Relaxed surfaces of CaPb2O2Br2 (C2/m)

Miller indices refer to the conventional cell with roughly a = 13.1 Å, b = 4.0 Å, c = 8.3 Å, beta = 123.2°. A slab's termination, or an adsorbate's site, needn't be the most stable one. Unless it was free, the lattice is the bulk crystal's, which may come from another functional.

A (010) slab (12 Br, 6 Ca, 12 O and 12 Pb atoms), relaxed in r2SCAN+rVV10:
42
Lattice="8.0589 0 0 0.865 10.6616 0 0 0 28.747" pbc="T T F"
Br 6.99 5.575 7.653
Br 0.873 10.481 8.762
Ca 4.75 5.474 9.342
Pb 7.525 3.108 9.49
Pb 1.393 7.488 9.652
O 3.551 7.283 9.808
O 5.441 3.449 9.899
Br 2.384 4.489 11.23
Ca 0.035 0.005 11.542
Pb 4.917 2.025 11.493
Br 6.504 6.333 11.505
Pb 4.064 8.608 11.501
O 7.228 2.055 11.579
O 1.712 8.58 11.606
Ca 4.404 5.295 13.261
Br 1.985 0.842 13.441
O 5.32 3.251 13.397
Pb 7.625 3.367 13.427
O 3.576 7.374 13.399
Br 7.01 9.867 13.442
Pb 1.271 7.311 13.48
Pb 4.895 1.963 15.32
Br 2.477 4.489 15.306
Br 6.376 6.126 15.305
O 1.751 8.618 15.348
Pb 4.055 8.682 15.267
O 7.201 2.08 15.351
Ca 0.058 0.035 15.486
O 3.615 7.413 17.141
O 5.293 3.275 17.168
Ca 4.427 5.326 17.205
Pb 1.263 7.384 17.246
Br 6.882 9.66 17.242
Pb 7.604 3.306 17.254
Br 2.078 0.841 17.517
O 7.08 1.882 18.849
O 1.776 8.71 18.939
Pb 3.934 8.505 19.095
Pb 4.996 2.223 19.257
Ca 8.635 10.519 19.405
Br 4.454 5.511 19.985
Br 6.395 10.418 21.094

A (010) slab (12 Br, 6 Ca, 12 O and 12 Pb atoms), relaxed in r2SCAN+rVV10:
42
Lattice="8.0589 0 0 0.865 10.6616 0 0 0 24.825" pbc="T T F"
Br 2.58 5.261 7.279
Br 6.344 5.401 7.279
Pb 5.182 2.636 7.472
Pb 3.742 8.026 7.472
Ca 0 0 7.657
O 7.188 1.973 7.82
O 1.735 8.689 7.82
Br 2.045 0.91 9.409
Br 6.879 9.751 9.409
Pb 7.726 3.343 9.541
Ca 4.462 5.331 9.514
Pb 1.198 7.318 9.541
O 5.327 3.257 9.59
O 3.596 7.404 9.59
Ca 0 0 11.391
Pb 4.916 1.962 11.456
O 7.194 2.069 11.454
Br 2.507 4.521 11.467
Br 6.416 6.14 11.467
O 1.73 8.593 11.454
Pb 4.008 8.7 11.456
Br 1.954 0.809 13.358
O 5.327 3.262 13.371
Pb 7.605 3.369 13.369
Ca 4.462 5.331 13.434
Pb 1.319 7.293 13.369
O 3.597 7.4 13.371
Br 6.969 9.852 13.358
O 7.193 2.073 15.235
O 1.73 8.588 15.235
Ca 0 0 15.311
Pb 4.795 1.987 15.284
Pb 4.129 8.674 15.284
Br 2.417 4.421 15.417
Br 6.507 6.241 15.417
O 5.332 3.358 17.005
O 3.591 7.304 17.005
Ca 4.462 5.331 17.168
Pb 7.339 2.695 17.353
Pb 1.585 7.967 17.353
Br 1.882 0.07 17.546
Br 7.042 10.592 17.546

A (010) slab (18 Br, 9 Ca, 18 O and 18 Pb atoms), relaxed in r2SCAN+rVV10 with the first 21 atoms held:
63
Lattice="8.0589 0 0 0.865 10.6616 0 0 0 30.708" pbc="T T F"
Br 1.996 0.767 13.393
O 5.324 3.251 13.393
Pb 7.627 3.345 13.393
Ca 4.462 5.331 13.393
Pb 1.296 7.317 13.393
O 3.6 7.41 13.393
Br 6.928 9.895 13.393
Ca 0 0 15.354
Pb 4.893 1.986 15.354
O 7.197 2.08 15.354
Br 2.466 4.564 15.354
Br 6.458 6.098 15.354
O 1.727 8.582 15.354
Pb 4.031 8.676 15.354
Br 1.996 0.767 17.315
O 5.324 3.251 17.315
Pb 7.627 3.345 17.315
Ca 4.462 5.331 17.315
Pb 1.296 7.317 17.315
O 3.6 7.41 17.315
Br 6.928 9.895 17.315
Br 2.581 5.276 7.28
Br 6.343 5.386 7.28
Pb 5.175 2.623 7.494
Pb 3.748 8.038 7.494
Ca 0 0 7.677
O 7.184 1.969 7.837
O 1.739 8.693 7.837
Br 2.041 0.909 9.435
Br 6.883 9.752 9.435
Ca 4.462 5.331 9.509
O 5.326 3.258 9.609
Pb 7.721 3.346 9.554
Pb 1.203 7.316 9.554
O 3.597 7.404 9.609
Ca 0 0 11.418
Pb 4.917 1.959 11.483
O 7.199 2.068 11.478
Br 2.484 4.538 11.451
Br 6.44 6.123 11.451
O 1.724 8.594 11.478
Pb 4.007 8.703 11.483
Pb 4.917 1.959 19.225
O 7.199 2.068 19.23
O 1.724 8.594 19.23
Pb 4.007 8.703 19.225
Ca 0 0 19.29
Br 2.484 4.538 19.257
Br 6.44 6.123 19.257
O 5.326 3.258 21.099
O 3.597 7.404 21.099
Pb 7.721 3.346 21.154
Ca 4.462 5.331 21.199
Pb 1.203 7.316 21.154
Br 2.041 0.909 21.273
Br 6.883 9.752 21.273
O 7.184 1.969 22.871
O 1.739 8.693 22.871
Ca 0 0 23.031
Pb 5.175 2.623 23.214
Pb 3.748 8.038 23.214
Br 2.581 5.276 23.428
Br 6.343 5.386 23.428

A (010) slab (18 Br, 9 Ca, 18 O and 18 Pb atoms), relaxed in r2SCAN+rVV10 with the first 21 atoms held:
63
Lattice="8.0589 0 0 0.865 10.6616 0 0 0 34.6301" pbc="T T F"
Ca 0 0 15.354
Pb 4.893 1.986 15.354
O 7.197 2.08 15.354
Br 2.466 4.564 15.354
Br 6.458 6.098 15.354
O 1.727 8.582 15.354
Pb 4.031 8.676 15.354
Br 1.996 0.767 17.315
O 5.324 3.251 17.315
Pb 7.627 3.345 17.315
Ca 4.462 5.331 17.315
Pb 1.296 7.317 17.315
O 3.6 7.41 17.315
Br 6.928 9.895 17.315
Ca 0 0 19.276
Pb 4.893 1.986 19.276
O 7.197 2.08 19.276
Br 2.466 4.564 19.276
Br 6.458 6.098 19.276
O 1.727 8.582 19.276
Pb 4.031 8.676 19.276
Br 7.015 5.562 7.675
Br 8.889 10.468 8.761
Ca 4.773 5.489 9.368
Pb 7.533 3.102 9.521
Pb 1.406 7.476 9.668
O 3.561 7.288 9.828
O 5.453 3.459 9.92
Br 2.418 4.501 11.274
Pb 4.904 2.049 11.518
Br 6.518 6.343 11.528
Pb 4.061 8.624 11.526
Ca 8.918 10.643 11.531
O 7.218 2.044 11.608
O 1.711 8.575 11.624
Ca 4.439 5.324 13.314
Br 1.989 0.819 13.402
O 5.318 3.265 13.43
O 3.602 7.397 13.442
Br 6.93 9.85 13.423
Pb 7.631 3.365 13.452
Pb 1.299 7.27 13.49
Pb 7.624 3.392 21.14
Br 1.994 0.811 21.208
O 5.322 3.265 21.188
Pb 1.293 7.297 21.179
O 3.606 7.396 21.2
Br 6.935 9.843 21.228
Ca 4.485 5.338 21.316
O 7.213 2.087 23.006
O 1.706 8.618 23.022
Ca 0.006 0.018 23.099
Pb 4.863 2.038 23.104
Br 2.406 4.318 23.102
Pb 4.02 8.613 23.112
Br 6.506 6.161 23.356
O 3.471 7.202 24.71
O 5.363 3.373 24.802
Pb 7.518 3.185 24.962
Pb 1.391 7.56 25.109
Ca 4.151 5.172 25.262
Br 0.034 0.194 25.87
Br 1.909 5.1 26.955
